Relaxed point defects in PbSi7N10 (Pc)

Each is one defect in a periodic cell, named by the atoms that it adds and removes. Nearby atoms may have rearranged, and its site needn't be the most stable one. Unless it was free, the lattice is the bulk crystal's, which may come from another functional.

Pb in place of one N atom (N39Pb5Si28, charge -2, atomic moments summing to 0.4 μB), loosely relaxed in r2SCAN:
72
Lattice="6.8681 -6.7202 -0.0052 6.8681 6.7202 -0.0052 -2.6372 0 9.2929" pbc="T T T"
Si 5.561 -2.756 0.093
N 4.777 -1.296 0.165
Si 5.591 4.005 0.276
Si 3.751 -0.035 0.596
N 9.634 -3.705 0.659
N 12 -1.124 0.67
N 9.664 3.195 0.67
Si 10.629 -0.181 0.807
Si 8.461 -2.495 1.009
Si 8.447 4.393 0.973
N 2.185 -0.693 1.131
N 9.149 -0.949 1.273
N 5.407 -3.796 1.479
N 5.426 2.823 1.562
Si 3.777 -4.103 1.981
Si 3.664 2.173 1.974
Pb 6.045 -0.292 2.119
N 10.531 0.92 2.162
N 0.298 0.954 2.396
Si 1.935 0.416 2.524
N 7.71 4.06 2.506
N 7.799 -2.939 2.551
Si 8.977 0.214 2.604
Si 6.608 -4.188 2.673
Si 6.691 2.635 2.742
N 7.789 1.355 2.783
N 3.489 3.3 3.414
N 3.446 -3.296 3.454
Si 8.927 -2.541 3.794
Si 1.984 -2.415 3.77
N 2.246 -0.711 3.876
N 9.161 -0.82 3.999
N 5.925 -4.074 4.315
N 5.963 2.66 4.38
Pb 5.453 6.371 4.407
Si 4.257 -3.993 4.842
Si 4.28 2.722 4.826
Pb 5.344 -0.464 4.97
N 8.354 -3.097 5.333
Si 2.347 0.227 5.312
N 3.68 1.222 5.334
N 10.627 1.169 5.273
N 8.374 3.599 5.272
Si 9.27 0.181 5.424
Si 7.083 -4.206 5.589
Si 7.117 2.483 5.629
N 0.771 0.905 5.651
N 7.72 0.898 5.87
N 4.097 3.883 6.139
N 4.141 -2.794 6.156
Si 2.465 -2.567 6.591
N 2.165 -0.888 6.651
Si 2.479 4.168 6.653
N 9.153 -0.866 6.82
N -0.792 -1.06 6.951
Si 0.603 -0.173 7.038
N 6.409 -3.901 7.144
N 6.413 2.848 7.19
Si 7.606 -0.173 7.269
Si 5.324 4.214 7.321
Si 5.368 -2.559 7.409
N 6.265 -1.146 7.375
N 2.174 -3.507 7.998
N 2.131 3.382 8.139
N 0.848 0.818 8.409
Si 0.664 2.507 8.422
Si 7.525 2.499 8.455
Pb 4.012 0.316 8.592
N 7.764 0.808 8.682
N 4.631 -2.61 9.012
N 4.643 4.225 8.983
Pb 4.179 -6.344 9.281

Pb in place of one N atom (N39Pb5Si28, charge -4, atomic moments summing to 0.5 μB), loosely relaxed in r2SCAN:
72
Lattice="6.8681 -6.7202 -0.0052 6.8681 6.7202 -0.0052 -2.6372 0 9.2929" pbc="T T T"
Si 5.545 -2.691 0.128
N 4.797 -1.21 0.221
Si 5.597 4.01 0.262
N 9.633 -3.716 0.646
Si 3.721 0.04 0.592
N 12.023 -1.109 0.652
N 9.653 3.193 0.679
Si 10.641 -0.181 0.799
Si 8.475 -2.508 1.012
Si 8.436 4.394 0.974
N 2.158 -0.685 1.121
N 9.182 -0.968 1.28
N 5.386 -3.753 1.498
N 5.448 2.841 1.535
Si 3.707 2.076 1.935
Si 3.762 -4.104 1.996
Pb 6.126 -0.298 2.22
N 10.544 0.914 2.154
N 7.122 -5.752 2.359
Si 1.898 0.418 2.529
N 7.696 4.049 2.495
N 7.833 -2.979 2.552
Si 8.983 0.193 2.618
Si 6.595 -4.165 2.675
Si 6.683 2.599 2.735
N 7.876 1.404 2.823
N 3.518 3.294 3.388
N 3.417 -3.318 3.475
Si 8.957 -2.564 3.785
Si 1.953 -2.424 3.776
N 2.102 -0.717 3.875
N 9.205 -0.838 4.008
N 5.925 -4.044 4.314
N 5.977 2.703 4.386
Pb 5.485 6.329 4.36
Pb 5.22 -0.523 4.847
Si 4.286 2.713 4.807
Si 4.26 -4.002 4.859
N 8.361 -3.104 5.323
Si 2.356 0.208 5.304
N 10.69 1.13 5.254
N 3.62 1.269 5.343
N 8.366 3.597 5.285
Si 9.313 0.175 5.431
Si 7.082 -4.203 5.583
N 0.758 0.906 5.631
Si 7.123 2.467 5.629
N 7.832 0.951 5.919
N 4.1 3.878 6.131
N 4.11 -2.897 6.229
Si 2.455 -2.573 6.603
N 2.145 -0.898 6.646
Si 2.482 4.155 6.643
N 9.156 -0.882 6.821
N -0.796 -1.074 6.929
Si 0.589 -0.174 7.007
N 6.415 -3.879 7.135
Si 7.6 -0.168 7.244
N 6.409 2.836 7.194
Si 5.323 4.204 7.308
Si 5.359 -2.546 7.41
N 6.265 -1.14 7.408
N 2.14 -3.449 8.045
N 2.132 3.378 8.132
N 0.797 0.817 8.367
Si 0.659 2.506 8.411
Si 7.52 2.5 8.463
Pb 4.052 0.341 8.638
N 7.765 0.808 8.678
N 4.622 -2.591 9.029
N 4.649 4.219 8.969
Pb 4.183 -6.313 9.272
